Relaxed surfaces of TcZn7Mo16O56 (P1)

Miller indices refer to the conventional cell with roughly a = 10.6 Å, b = 10.3 Å, c = 15.6 Å, alpha = 87.3°, beta = 84.8°, gamma = 59.0°. A slab's termination, or an adsorbate's site, needn't be the most stable one. Unless it was free, the lattice is the bulk crystal's, which may come from another functional.

A (010) slab (32 Mo, 112 O, 2 Tc and 14 Zn atoms, net moment 6 μB), relaxed in r2SCAN with the first 84 atoms held:
160
Lattice="10.642 0 0 1.4275 15.4481 0 0 0 32.3857" pbc="T T F"
O 7.746 10.943 11.72
O 8.478 0.944 11.837
O 6.867 3.091 11.792
O 9.332 8.818 11.801
O 2.308 10.873 11.758
Mo 8.354 10.34 13.24
Mo 2.292 2.641 13.252
Mo 7.543 2.609 13.326
Mo 2.961 10.344 13.284
O 9.22 3.074 13.5
O 3.947 3.153 13.5
O 4.632 10.813 13.487
O 9.993 10.864 13.542
O 8.747 5.825 13.568
O 3.379 5.891 13.626
O 4.144 13.559 13.586
O 9.461 13.607 13.669
O 1.837 0.918 13.942
O 7.873 8.637 13.977
O 2.471 8.666 14.049
O 7.069 0.939 14.1
O 6.028 6.349 14.121
O 0.668 6.343 14.235
O 1.441 14.071 14.237
O 1.33 3.609 14.346
Zn 10.244 4.63 14.26
Zn 4.934 4.692 14.288
O 7.384 11.285 14.347
Zn 5.664 12.333 14.27
Zn 10.992 12.401 14.323
O 6.73 14.028 14.255
O 6.684 3.64 14.433
O 2.081 11.352 14.401
Mo 2.296 6.889 14.536
Mo 7.667 6.863 14.454
Mo 3.089 14.603 14.488
Mo 8.353 14.596 14.567
O 4.386 4.646 16.136
O 8.02 6.652 16.14
O 5.063 12.274 16.135
O 9.698 4.576 16.155
O 2.673 6.666 16.229
O 10.376 12.304 16.183
O 3.494 14.427 16.168
O 8.719 14.402 16.251
Mo 3.594 5.195 17.61
Mo 4.393 12.822 17.649
Mo 9.022 5.136 17.66
Mo 9.738 12.833 17.718
O 7.336 4.634 17.895
O 2.735 12.321 17.856
O 7.812 1.872 18.022
O 1.969 4.635 17.991
O 3.228 9.582 18.039
O 8.081 12.341 17.975
O 2.543 1.862 18.102
O 8.597 9.633 18.051
O 9.472 6.825 18.383
O 10.227 14.534 18.435
Tc 6.219 3.068 18.468
O 4.153 6.827 18.513
O 4.831 14.509 18.452
O 10.57 1.436 18.552
O 5.971 9.123 18.63
Zn 1.008 3.112 18.736
O 4.615 4.1 18.675
Zn 1.748 10.789 18.711
Zn 7.033 10.797 18.712
O 5.236 1.35 18.843
O 9.884 4.15 18.803
O 11.275 9.121 18.781
O 5.3 11.85 18.776
O 10.67 11.854 18.82
Mo 8.959 0.865 18.913
Mo 3.553 0.805 19.025
Mo 4.331 8.589 18.961
Mo 9.625 8.584 18.976
O 6.933 3.162 20.547
O 8.63 1.061 20.592
O 1.479 3.098 20.637
O 9.161 8.733 20.639
O 3.943 8.826 20.646
O 2.358 10.951 20.565
O 3.09 0.952 20.682
O 9.344 5.122 7.264
O 10.198 12.685 7.302
O 4.289 4.995 7.369
O 4.891 12.676 7.356
Mo 8.94 5.128 8.899
Mo 9.727 12.771 8.918
O 2.016 4.59 9.014
Mo 3.744 5.06 8.959
Mo 4.429 12.77 8.974
O 7.265 4.637 9.133
O 8.027 12.35 9.052
O 2.724 12.359 9.123
O 2.653 1.848 9.204
O 3.353 9.615 9.231
O 8.639 9.62 9.192
O 7.979 1.908 9.254
Tc 1.028 2.942 9.579
O 4.005 6.792 9.642
O 9.302 6.827 9.65
O 4.788 14.505 9.64
O 10.049 14.527 9.581
O 5.405 1.228 9.775
O 10.021 4.002 9.774
O 11.357 8.978 9.801
Zn 1.79 10.746 9.845
Zn 6.398 3.01 9.881
O 4.655 3.932 9.94
O 6.037 8.959 9.939
Zn 7.113 10.742 9.853
O 5.388 11.644 9.931
O 10.691 11.659 9.88
O 10.645 1.248 9.984
Mo 3.746 0.804 10.13
Mo 9.687 8.58 10.115
Mo 8.934 0.795 10.177
Mo 4.356 8.549 10.168
O 1.678 3.137 11.695
O 3.4 1.049 11.802
O 3.931 8.748 11.836
O 7.476 10.778 20.657
O 9.601 13.516 21.978
O 6.723 13.714 22.043
Mo 7.457 2.515 22.071
O 3.542 5.786 22.096
O 0.667 6.029 22.064
Mo 2.859 10.232 22.071
Mo 2.054 2.513 22.185
Mo 8.091 10.215 22.191
O 9.078 3.096 22.437
O 6.907 0.754 22.539
O 3.696 3.03 22.509
O 4.456 10.81 22.506
O 9.725 10.769 22.506
O 2.304 8.497 22.616
Mo 8.231 14.35 22.732
Zn 4.903 4.597 22.809
Zn 10.181 4.644 22.846
Mo 2.161 6.644 22.798
O 7.676 8.489 22.84
Zn 10.936 12.319 22.758
O 1.603 0.801 22.854
Zn 5.59 12.357 22.861
O 6.411 3.398 23.17
O 1.798 11.111 23.155
O 1.103 3.495 23.278
O 7.128 11.179 23.294
O 5.966 6.12 23.426
O 1.359 13.838 23.36
O 4.242 13.566 23.514
O 8.844 5.818 23.571
Mo 7.484 6.913 23.847
Mo 2.867 14.638 23.81
O 2.124 6.29 24.446
O 8.257 13.987 24.379
O 7.444 7.312 25.481
O 2.815 14.991 25.454

A (010) slab (32 Mo, 112 O, 2 Tc and 14 Zn atoms, net moment 6 μB), relaxed in r2SCAN with the first 83 atoms held:
160
Lattice="10.642 0 0 1.4275 15.4481 0 0 0 32.4052" pbc="T T F"
O 4.444 4.569 11.743
O 9.774 4.638 11.724
O 2.766 6.645 11.728
O 10.451 12.266 11.723
O 8.061 6.659 11.817
O 5.122 12.296 11.771
O 3.465 14.394 11.839
O 8.883 14.419 11.755
Mo 3.768 5.129 13.248
Mo 8.982 5.188 13.198
Mo 9.781 12.814 13.237
Mo 4.484 12.825 13.305
O 8.123 12.314 13.444
O 2.083 4.627 13.483
O 2.558 1.865 13.61
O 7.357 4.628 13.579
O 3.344 9.626 13.639
O 8.616 9.575 13.627
O 2.827 12.333 13.563
O 7.931 1.854 13.69
O 4.218 6.818 13.971
O 4.973 14.526 14.023
O 10.219 14.502 14.039
O 5.316 1.429 14.14
Tc 0.965 3.06 14.056
O 9.541 6.819 14.101
O 11.359 9.116 14.218
Zn 6.396 3.105 14.324
O 10.003 4.093 14.263
Zn 1.78 10.79 14.3
Zn 7.136 10.781 14.299
O 10.624 1.343 14.431
O 4.63 4.143 14.391
O 6.021 9.114 14.369
O 5.416 11.847 14.407
O 10.688 11.842 14.364
Mo 3.706 0.858 14.5
Mo 9.719 8.581 14.549
Mo 8.941 0.798 14.613
Mo 4.371 8.577 14.564
O 1.679 3.155 16.135
O 3.376 1.053 16.18
O 6.867 3.091 16.225
O 3.908 8.726 16.227
O 9.332 8.818 16.234
O 2.308 10.873 16.19
O 7.746 10.943 16.153
O 8.478 0.944 16.27
Mo 2.292 2.641 17.685
Mo 2.961 10.344 17.717
Mo 8.354 10.34 17.673
Mo 7.543 2.609 17.759
O 9.22 3.074 17.933
O 3.947 3.153 17.933
O 4.632 10.813 17.92
O 8.747 5.825 18.001
O 9.993 10.864 17.975
O 4.144 13.559 18.018
O 3.379 5.891 18.059
O 9.461 13.607 18.102
O 1.837 0.918 18.375
O 7.873 8.637 18.409
O 7.069 0.939 18.533
O 2.471 8.666 18.482
O 6.028 6.349 18.554
Zn 10.244 4.63 18.693
Zn 4.934 4.692 18.721
O 0.668 6.343 18.668
Zn 5.664 12.333 18.703
O 6.73 14.028 18.688
O 1.441 14.071 18.67
O 1.33 3.609 18.779
O 7.384 11.285 18.78
O 2.081 11.352 18.834
Zn 10.992 12.401 18.756
O 6.684 3.64 18.866
Mo 7.667 6.863 18.887
Mo 3.089 14.603 18.92
Mo 2.296 6.889 18.969
Mo 8.353 14.596 19
O 4.386 4.646 20.569
O 8.02 6.652 20.573
O 3.494 14.427 20.6
O 7.245 2.799 7.315
O 2.684 10.503 7.311
O 1.877 2.778 7.394
O 7.868 10.52 7.381
Mo 7.708 2.645 8.926
Mo 3.111 10.347 8.933
Mo 2.349 2.623 9.003
Mo 8.366 10.367 8.983
O 9.405 3.08 9.088
O 4.803 10.787 9.134
O 10.077 10.753 9.1
O 4.062 3 9.152
O 3.459 5.739 9.157
O 8.744 5.81 9.219
O 9.479 13.489 9.171
O 4.156 13.515 9.254
O 7.397 0.868 9.511
O 2.801 8.565 9.505
O 1.988 0.866 9.616
O 8.023 8.603 9.598
O 0.756 6.422 9.727
Zn 4.999 4.629 9.824
Zn 10.328 4.68 9.846
O 6.039 6.416 9.825
Zn 11.028 12.355 9.824
O 6.796 14.162 9.842
O 6.729 3.719 9.922
O 2.104 11.412 9.908
Zn 5.718 12.405 9.877
O 1.439 14.118 9.862
O 1.413 3.73 10.002
Mo 2.425 6.829 10.034
O 7.441 11.47 9.996
Mo 7.698 6.859 10.115
Mo 3.101 14.568 10.148
Mo 8.475 14.583 10.073
O 9.722 4.579 20.606
O 10.467 12.319 20.646
O 5.209 12.405 20.633
O 2.665 6.668 20.666
O 8.725 14.381 20.683
Mo 3.637 5.254 22.035
O 10.55 1.601 22.087
Mo 9.09 5.149 22.124
O 10.992 9.431 22.062
O 5.567 9.49 22.123
Mo 4.434 12.923 22.11
O 2.822 12.241 22.236
Mo 9.795 12.866 22.153
O 2.04 4.578 22.385
O 7.419 4.626 22.433
O 8.147 12.295 22.378
O 7.698 1.845 22.47
O 9.576 6.858 22.731
Zn 6.888 10.817 22.683
O 4.155 6.93 22.832
Zn 1.622 10.772 22.75
O 10.329 14.574 22.762
Zn 0.97 3.06 22.873
Tc 6.192 3.092 22.862
O 4.674 14.638 22.908
Mo 9.16 0.966 22.987
O 4.671 4.247 23.128
O 8.28 9.545 23.097
Mo 9.814 8.675 23.15
O 5.044 1.541 23.305
O 9.994 4.164 23.256
Mo 4.481 8.693 23.289
O 10.738 11.913 23.287
O 5.395 12.02 23.265
O 2.953 9.585 23.41
O 2.207 1.881 23.769
Mo 3.552 0.746 23.896
O 9.398 1.261 24.628
O 10.427 8.784 24.714
O 5.235 8.741 24.799
O 3.767 0.347 25.514

A (10-1) slab (32 Mo, 112 O, 2 Tc and 14 Zn atoms, net moment 6 μB), relaxed in r2SCAN with the first 77 atoms held:
160
Lattice="10.3569 0 0 -4.0889 18.5749 0 0 0 30.5921" pbc="T T F"
O 1.49 13.693 11.82
O 4.766 1.41 11.913
O 7.865 10.715 11.894
Mo 0.727 0.007 12.522
Mo 3.837 9.306 12.493
Mo 7.293 7.575 13.108
Mo 0.018 16.866 13.114
O -0.38 12.177 13.21
O 6.897 2.907 13.269
O 3.012 7.856 13.425
O 6.117 17.149 13.444
O -1.623 17.365 13.437
O 1.321 1.308 13.526
O 1.813 5.167 13.532
O 5.687 8.066 13.493
O 4.486 10.588 13.493
O 5.035 14.413 13.466
Zn 5.724 1.338 13.7
Zn 1.173 3.284 13.721
Zn -1.515 10.669 13.696
Zn 4.325 12.564 13.681
O 7.619 5.881 13.775
O 8.438 8.71 13.779
O 0.309 15.187 13.771
O 1.153 17.993 13.839
Mo 0.79 13.304 13.889
O -0.736 3.448 14.143
Mo 7.978 4.027 14.061
O 2.462 12.798 14.118
Mo 2.456 6.463 14.516
Mo 5.603 15.714 14.489
O 4.384 2.203 14.849
O 7.463 11.429 14.861
O 7.103 0.921 15.171
O -0.174 10.174 15.205
O 6.923 15.107 15.449
O 3.776 5.835 15.454
O 2.007 3.256 15.566
O 1.232 6.993 15.629
O 5.112 12.56 15.57
O 4.347 16.192 15.587
O 7.523 3.973 15.744
O 0.413 13.184 15.683
Mo 3.42 2.512 16.267
Mo 6.505 11.791 16.274
Mo 6.848 0.802 16.884
Mo -0.436 10.04 16.909
O -0.603 5.368 16.989
O 2.494 14.695 16.982
O 2.513 1.105 17.181
O 5.186 1.186 17.192
O -2.093 10.42 17.216
O 5.599 10.4 17.198
O 4.116 3.753 17.281
O 4.55 7.644 17.32
Tc 1.425 13.026 17.306
O 7.228 13.023 17.282
O -2.671 16.946 17.27
Zn 8.51 3.871 17.509
Zn 3.983 5.733 17.51
O -0.023 8.353 17.521
Zn -3.246 15.022 17.475
O 3.187 17.671 17.494
O 7.873 1.975 17.673
O 0.594 11.239 17.723
Mo 0.435 6.51 17.8
Mo 3.571 15.844 17.799
O 2.078 5.936 17.924
O 5.209 15.264 17.937
Mo 5.127 8.976 18.293
Mo -2.082 18.259 18.254
O 7.244 4.829 18.656
O 0.021 14.043 18.661
O 2.635 12.659 18.908
O -0.741 17.68 19.183
O 4.812 5.699 19.346
O -2.419 15.017 19.306
O 3.95 16.155 7.14
O -0.088 7.186 7.295
O -2.885 14.236 7.335
O 7.981 7.682 8.785
Mo 3.642 16.333 8.789
Mo -0.632 7.287 8.879
O 2.041 16.91 8.896
Mo -3.01 14.679 8.954
O 5.744 15.255 9.236
O 3.995 0.591 9.347
O -1.812 15.958 9.296
O 6.971 10.204 9.368
O 4.629 17.703 9.451
O 5.437 6.521 9.637
O 9.331 2.643 9.687
O -0.352 5.581 9.665
Tc 6.29 8.317 9.725
O 0.327 8.524 9.721
O 2.103 11.815 9.703
O 3.229 14.561 9.653
O 6.73 1.365 9.931
O 4.699 3.476 9.856
O -0.645 11.081 9.861
Zn -0.956 17.518 9.934
O -2.755 13.086 10.022
Zn 8.648 0.865 10.096
Mo 5.048 1.694 10.227
O 2.764 5.7 10.181
Zn 1.128 10.221 10.213
Mo -2.325 11.297 10.274
Mo 4.389 5.296 10.458
Mo -0.535 4.015 10.679
Mo 2.714 13.172 10.672
O 4.853 8.945 11.05
O -2.392 18.337 11.089
O 7.538 7.589 11.382
O 0.21 16.891 11.375
O 0.841 3.528 11.615
O 4.062 12.608 11.621
O 9.619 0.686 11.838
O 8.574 4.351 11.821
O 2.348 9.907 11.761
O 4.679 5.394 12.134
O -0.405 3.366 18.905
O 6.505 8.386 19.188
O 0.739 0.075 19.362
O 3.859 9.347 19.405
O -0.072 6.475 19.485
O 3.041 15.791 19.483
O 2.965 2.193 20.027
O 6.08 11.435 19.993
Mo -1.012 14.29 20.04
Mo 6.237 5.001 20.066
Mo -0.443 3.33 20.643
Mo 2.687 12.616 20.671
O 5.598 3.404 20.781
O -1.662 12.688 20.755
Zn 1.257 6.205 20.902
Zn 4.395 15.5 20.863
O 5.429 16.993 21.021
O 8.346 3.883 21.052
O 2.275 7.709 21.07
Zn 6.763 8.195 21.139
O 1.144 13.151 21.148
O -0.395 15.539 21.14
Zn -0.453 17.472 21.126
Mo 4.178 2.164 21.237
O 6.813 6.257 21.172
Mo 7.286 11.45 21.215
O -0.246 1.612 21.287
O 0.778 4.47 21.315
O 2.908 10.899 21.311
O 3.936 13.755 21.281
O 4.683 0.449 21.475
O 7.81 9.745 21.487
Mo 3.279 9.054 21.741
Mo -3.939 18.344 21.701
O 4.969 8.61 21.83
O -2.247 17.913 21.8
O 6.545 12.029 22.622
O 3.459 2.731 22.66
O 2.807 9.1 23.349
O 5.937 18.376 23.307
